Relaxed structures: P41212 SiO2(101) on P63mc CdSe(10-10)

3 cells of SiO2(101) on 4 of CdSe(10-10), with [10-1] along [1-21-3]; the film is strained by +1.3% and −4.2% in the plane and −0.6% along its normal. The learned potential PET-MAD placed the film on the substrate, for up to three pairs of terminations. DFT then relaxed up to 6 Å on each side of the interface, with the rest of the substrate held and the rest of the film rigid, and the same atoms of each slab alone.

The interface (48 Cd, 120 O, 48 Se and 60 Si atoms), relaxed in r2SCAN+rVV10:
276
Lattice="4.3285 7.0487 0 -12.9854 7.0487 0 0 0 56" pbc="T T F"
Se -6.494 4.154 7.354
Se -2.165 4.154 7.354
Se 2.163 4.154 7.354
Se -6.493 11.203 7.354
Cd -10.818 6.535 8.19
Cd -6.49 6.535 8.19
Cd -2.161 6.535 8.19
Cd 2.167 6.535 8.19
Cd -4.328 3.524 8.702
Cd 0 3.524 8.702
Cd -8.657 10.572 8.702
Cd -4.328 10.572 8.702
Se 0.001 0.805 8.822
Se -8.656 7.853 8.822
Se -4.327 7.853 8.822
Se 0.001 7.853 8.822
Se -4.329 4.354 11.256
Se -0.001 4.354 11.256
Cd -8.656 7.003 11.341
Cd -4.328 7.003 11.341
Cd 0.001 7.003 11.341
Se -8.657 11.402 11.256
Se -4.329 11.402 11.256
Cd -8.656 14.052 11.341
Cd -2.164 3.523 12.533
Cd 2.164 3.523 12.533
Se -10.821 7.919 12.533
Se -6.493 7.919 12.533
Se -2.164 7.919 12.533
Se 2.164 7.919 12.533
Cd -6.493 10.571 12.533
Cd -2.164 10.571 12.533
Se -6.493 4.394 15.032
Se -2.164 4.394 15.032
Se 2.164 4.394 15.032
Cd -10.821 7.047 15.032
Cd -6.493 7.047 15.032
Cd -2.164 7.047 15.032
Cd 2.164 7.047 15.032
Se -6.493 11.443 15.032
Se 0 0.87 16.282
Cd -4.329 3.523 16.282
Cd 0 3.523 16.282
Se -8.657 7.919 16.282
Se -4.328 7.919 16.282
Se 0 7.919 16.282
Cd -8.657 10.571 16.282
Cd -4.329 10.571 16.282
Se -4.329 4.394 18.781
Se 0 4.394 18.781
Cd -8.657 7.047 18.781
Cd -4.329 7.047 18.781
Cd 0 7.047 18.781
Cd 4.328 7.047 18.781
Se -8.657 11.443 18.781
Se -4.329 11.443 18.781
Cd -2.164 3.523 20.031
Cd 2.164 3.523 20.031
Se -10.821 7.919 20.031
Se -6.493 7.919 20.031
Se -2.164 7.919 20.031
Se 2.164 7.919 20.031
Cd -6.493 10.571 20.031
Cd -2.164 10.571 20.031
Se -6.493 4.394 22.53
Se -2.164 4.394 22.53
Se 2.164 4.394 22.53
Cd -10.821 7.047 22.53
Cd -6.493 7.047 22.53
Cd -2.164 7.047 22.53
Cd 2.164 7.047 22.53
Se -6.493 11.443 22.53
Cd -4.311 3.378 23.614
Cd -8.644 10.327 23.647
Se 0.015 0.965 23.696
Se -4.358 7.991 23.696
Cd -4.337 10.647 23.747
Se 0.021 7.809 23.838
Cd -0.003 3.656 23.872
Se -8.668 7.747 23.989
Cd -4.399 6.831 26.025
Cd 3.865 6.888 25.97
Se -4.439 4.25 26.088
Se -8.495 11.427 26.204
Cd -0.238 6.759 26.325
Se -4.412 11.374 26.261
Se -0.255 4.173 26.417
Cd 2.157 3.692 26.987
Cd -2.265 10.071 26.978
Se 1.938 8.237 27.133
Se -2.413 7.536 27.449
Cd -9.026 6.679 27.595
Cd -6.419 10.358 27.653
Se -6.562 7.609 28.159
Se -10.956 8.505 28.35
Cd -3.483 4.124 28.532
O -6.092 12.389 28.645
O -1.651 0.924 28.784
O -5.736 3.569 28.944
O 1.308 6.103 30.061
O -7.244 10.706 30.106
Si -6.64 12.239 30.124
Si 1.942 7.581 30.176
O -2.531 8.495 30.235
Si -2.114 10.057 30.254
Si -6.177 7.162 30.434
O 0.735 8.602 30.532
Si -10.603 9.229 30.493
O -3.566 10.754 30.55
O -7.911 13.15 30.535
O -0.459 4.2 30.63
Si -2.06 4.558 30.594
O -4.614 6.789 30.571
O 2.122 3.76 30.721
O -9.055 8.914 30.871
Si 0.958 4.859 31.034
O -7.182 6.093 31.1
O -2.131 6.106 31.097
Si -3.165 7.333 31.127
O -9.789 5.42 31.227
O -6.443 8.534 31.233
Si -7.638 9.613 31.226
O 3.12 7.686 31.284
O -5.401 3.252 31.494
Si -8.267 4.94 31.504
O -11.614 8.454 31.488
Si -12.674 7.231 31.595
Si -3.943 2.602 31.726
O -2.763 3.7 31.808
O 1.019 5.411 32.563
O -3.333 7.906 32.628
O -7.663 10.328 32.66
O -8.211 4.464 33.048
O 0.349 8.879 33.134
O -8.302 13.705 33.099
O 0.017 3.623 34.086
Si 0.54 5.143 34.093
O -4.316 5.978 34.08
Si -3.789 7.498 34.113
O -8.629 8.328 34.075
Si -8.122 9.856 34.133
O -0.723 6.054 34.543
O -5.051 8.404 34.543
O -9.38 10.754 34.543
Si -3.44 2.199 34.601
Si -7.768 4.549 34.601
Si -12.097 6.899 34.601
O -1.862 1.852 34.689
O -6.19 4.201 34.689
O -10.519 6.551 34.689
O 0.713 1.373 35.078
Si -0.439 2.493 35.128
O -3.616 3.723 35.078
Si -4.768 4.842 35.128
O -7.944 6.072 35.078
Si -9.096 7.192 35.128
O 1.751 5.396 35.163
O -2.578 7.745 35.163
O -6.906 10.095 35.163
Si -1.12 7.195 35.601
O 0.016 8.338 35.603
Si -5.449 9.545 35.601
O -4.312 10.688 35.603
Si -9.777 11.894 35.601
O -8.641 13.037 35.603
O -0.489 3.128 36.611
O -4.817 5.478 36.611
O -9.146 7.827 36.611
O -1.175 6.597 37.099
O -5.503 8.947 37.099
O -9.832 11.296 37.099
O -1.467 1.212 38.076
Si -0.947 2.735 38.106
O -5.795 3.562 38.076
Si -5.275 5.084 38.106
O -10.124 5.911 38.076
Si -9.604 7.434 38.106
O -2.207 3.636 38.533
O -6.536 5.986 38.533
O -10.864 8.335 38.533
Si -0.596 6.83 38.59
Si -4.924 9.18 38.59
Si -9.253 11.529 38.59
O 0.982 6.482 38.678
O -3.347 8.832 38.678
O -7.675 11.181 38.678
O 3.557 6.004 39.067
Si 2.405 7.123 39.117
O -0.772 8.353 39.067
Si -1.924 9.473 39.117
O -5.101 10.703 39.067
Si -6.252 11.822 39.117
O 0.266 2.978 39.153
O -4.063 5.327 39.153
O -8.391 7.677 39.153
Si -2.605 4.777 39.591
O -1.469 5.92 39.592
Si -6.934 7.127 39.591
O -5.797 8.27 39.592
Si -11.262 9.476 39.591
O -10.126 10.619 39.592
O 2.355 7.759 40.6
O -1.974 10.109 40.6
O -6.302 12.458 40.6
O -2.659 4.179 41.088
O -6.988 6.529 41.088
O -11.316 8.878 41.088
O 1.377 5.843 42.066
Si 1.897 7.365 42.095
O -2.952 8.192 42.066
Si -2.432 9.715 42.095
O -7.28 10.542 42.066
Si -6.76 12.065 42.095
O 0.636 8.267 42.522
O -3.692 10.617 42.522
O -8.021 12.966 42.522
Si -2.081 4.412 42.58
Si -6.409 6.762 42.58
Si -10.738 9.111 42.58
O -0.503 4.064 42.668
O -4.832 6.414 42.668
O -9.16 8.764 42.668
O 2.072 3.586 43.057
Si 0.92 4.705 43.107
O -2.257 5.935 43.057
Si -3.409 7.055 43.107
O 3.109 7.608 43.142
O -6.585 8.285 43.057
Si -7.737 9.404 43.107
O -1.219 9.958 43.142
O -5.548 12.307 43.142
Si -4.092 2.358 43.583
O -2.945 3.497 43.6
Si -8.421 4.708 43.583
O -7.273 5.847 43.6
Si -12.749 7.057 43.583
O -11.602 8.196 43.6
O 0.773 5.365 44.551
O -3.555 7.715 44.551
O -7.883 10.064 44.551
O 0.154 8.896 45.121
O -4.174 11.246 45.121
O -8.503 13.595 45.121
Si 0.162 5.417 46.035
Si -4.166 7.766 46.035
Si -8.495 10.116 46.035
O -1.023 6.473 46.109
O -5.352 8.822 46.109
O -9.68 11.172 46.109
O -0.561 3.917 46.271
O -4.889 6.266 46.271
O -9.218 8.616 46.271
Si -3.931 2.15 46.681
Si -8.26 4.5 46.681
Si -12.588 6.849 46.681
Si -0.877 2.502 46.786
Si -5.206 4.852 46.786
Si -9.534 7.202 46.786
O 0.265 1.442 46.889
O -4.064 3.791 46.889
O -8.392 6.141 46.889
O -2.322 1.948 47.006
O -6.65 4.297 47.006
O -10.979 6.647 47.006
O 1.358 5.639 47.053
O -2.97 7.989 47.053
O -7.299 10.338 47.053
Si 2.711 4.799 47.528
Si -1.617 7.149 47.528
Si -5.946 9.498 47.528
O -0.507 8.416 47.702
O -4.835 10.765 47.702
O -9.164 13.115 47.702
O -1.822 6.105 48.638
O -6.151 8.454 48.638
O -10.479 10.804 48.638

The strained slab of P41212 SiO2(101) alone (120 O and 60 Si atoms), relaxed in r2SCAN+rVV10:
180
Lattice="4.3285 7.0487 0 -12.9854 7.0487 0 0 0 33.6" pbc="T T F"
O -10.373 6.243 7.052
O -6.037 3.728 7.264
O -2.123 2.745 7.916
O -7.408 11.034 8.117
O 1.362 6.639 8.196
O -2.895 8.421 8.206
Si -6.782 12.601 8.198
Si -2.52 10.053 8.347
O -2.68 5.783 8.41
Si 1.702 8.279 8.546
O 1.899 4.139 8.691
Si -2.19 4.235 8.721
O -4.021 10.674 8.737
O -8.2 13.379 8.66
O -6.846 8.557 8.778
O -0.593 4.613 8.929
O -4.974 6.742 8.873
Si -6.487 7.045 8.95
O 0.177 8.64 8.873
O -9.295 9.275 8.931
Si -3.355 7.139 9.024
Si -10.792 9.691 9.013
Si 0.836 5.374 9.089
Si -7.753 9.872 9.116
O -7.581 6.08 9.448
O -1.399 0.986 9.602
O -11.862 8.725 9.582
O -5.844 12.46 9.597
Si 0.083 0.365 9.739
Si -8.682 4.838 9.708
O -1.688 10.202 9.841
Si -4.481 2.753 9.949
O -3.258 3.863 9.911
O -3.235 7.56 10.618
O 1.043 5.619 10.686
O -7.631 10.226 10.688
O -4.071 11.425 11.228
O -8.365 13.829 11.2
O 0.161 8.983 11.304
O 0.045 3.635 12.154
Si 0.544 5.177 12.175
O -4.373 5.988 12.177
Si -3.771 7.477 12.156
O -8.645 8.335 12.154
Si -8.109 9.856 12.193
O -0.723 6.058 12.627
O -5.052 8.408 12.627
O -9.38 10.757 12.627
Si -3.44 2.203 12.685
Si -7.769 4.553 12.685
Si -12.097 6.902 12.685
O -1.863 1.855 12.773
O -6.191 4.205 12.773
O -10.52 6.554 12.773
O 0.712 1.377 13.162
Si -0.44 2.496 13.212
O -3.616 3.726 13.162
Si -4.769 4.846 13.212
O 1.75 5.399 13.248
O -7.945 6.076 13.162
Si -9.097 7.195 13.212
O -2.579 7.749 13.248
O -6.907 10.098 13.248
Si -1.121 7.199 13.685
O 0.015 8.342 13.687
Si -5.45 9.548 13.685
O -4.313 10.691 13.687
Si -9.778 11.898 13.685
O -8.642 13.041 13.687
O -0.49 3.132 14.695
O -4.818 5.482 14.695
O -9.147 7.831 14.695
O -1.176 6.601 15.183
O -5.504 8.95 15.183
O -9.832 11.3 15.183
O -1.468 1.216 16.16
Si -0.948 2.738 16.19
O -5.796 3.565 16.16
Si -5.276 5.088 16.19
O -10.125 5.915 16.16
Si -9.604 7.438 16.19
O -2.208 3.64 16.617
O -6.537 5.99 16.617
O -10.865 8.339 16.617
Si -0.597 6.834 16.674
Si -4.925 9.183 16.674
Si -9.254 11.533 16.674
O 0.981 6.486 16.762
O -3.348 8.836 16.762
O -7.676 11.185 16.762
O 0.265 2.981 17.237
O -4.064 5.331 17.237
O 3.556 6.007 17.151
Si 2.404 7.127 17.201
O -8.392 7.68 17.237
O -0.773 8.357 17.151
Si -1.925 9.476 17.201
O -5.101 10.707 17.151
Si -6.253 11.826 17.201
Si -2.606 4.781 17.675
O -1.47 5.924 17.676
Si -6.935 7.13 17.675
O -5.798 8.274 17.676
Si -11.263 9.48 17.675
O -10.126 10.623 17.676
O 2.354 7.763 18.684
O -1.975 10.112 18.684
O -6.303 12.462 18.684
O -2.66 4.183 19.172
O -6.989 6.532 19.172
O -11.317 8.882 19.172
O 1.376 5.847 20.15
O -2.953 8.196 20.15
O -7.281 10.546 20.15
Si 1.896 7.369 20.179
Si -2.432 9.719 20.179
Si -6.761 12.068 20.179
O 0.635 8.271 20.606
O -3.693 10.62 20.606
O -8.022 12.97 20.606
Si -2.082 4.416 20.664
Si -6.41 6.765 20.664
Si -10.739 9.115 20.664
O -0.504 4.068 20.752
O -4.832 6.418 20.752
O -9.161 8.767 20.752
O 2.071 3.589 21.141
O -2.258 5.939 21.141
O -6.586 8.289 21.141
Si 0.919 4.709 21.191
Si -3.41 7.059 21.191
O 3.108 7.612 21.226
Si -7.738 9.408 21.191
O -1.22 9.962 21.226
O -5.549 12.311 21.226
Si -4.093 2.362 21.667
O -2.946 3.501 21.684
Si -8.422 4.712 21.667
O -7.274 5.85 21.684
Si -12.75 7.061 21.667
O -11.603 8.2 21.684
O 0.773 5.369 22.635
O -3.556 7.718 22.635
O -7.884 10.068 22.635
O 0.153 8.9 23.205
O -4.175 11.25 23.205
O -8.504 13.599 23.205
Si 0.161 5.421 24.119
Si -4.167 7.77 24.119
Si -8.496 10.12 24.119
O -1.024 6.476 24.193
O -5.353 8.826 24.193
O -9.681 11.176 24.193
O -0.562 3.92 24.355
O -4.89 6.27 24.355
O -9.219 8.619 24.355
Si -3.932 2.154 24.765
Si -8.261 4.504 24.765
Si -12.589 6.853 24.765
Si -0.878 2.506 24.87
Si -5.206 4.856 24.87
Si -9.535 7.205 24.87
O 0.264 1.446 24.973
O -4.065 3.795 24.973
O -8.393 6.145 24.973
O -2.323 1.952 25.09
O -6.651 4.301 25.09
O 1.357 5.643 25.137
O -10.98 6.651 25.09
O -2.971 7.992 25.137
O -7.299 10.342 25.137
Si 2.71 4.803 25.612
Si -1.618 7.152 25.612
Si -5.947 9.502 25.612
O -0.508 8.42 25.786
O -4.836 10.769 25.786
O -9.165 13.119 25.786
O -1.823 6.109 26.722
O -6.152 8.458 26.722
O -10.48 10.808 26.722
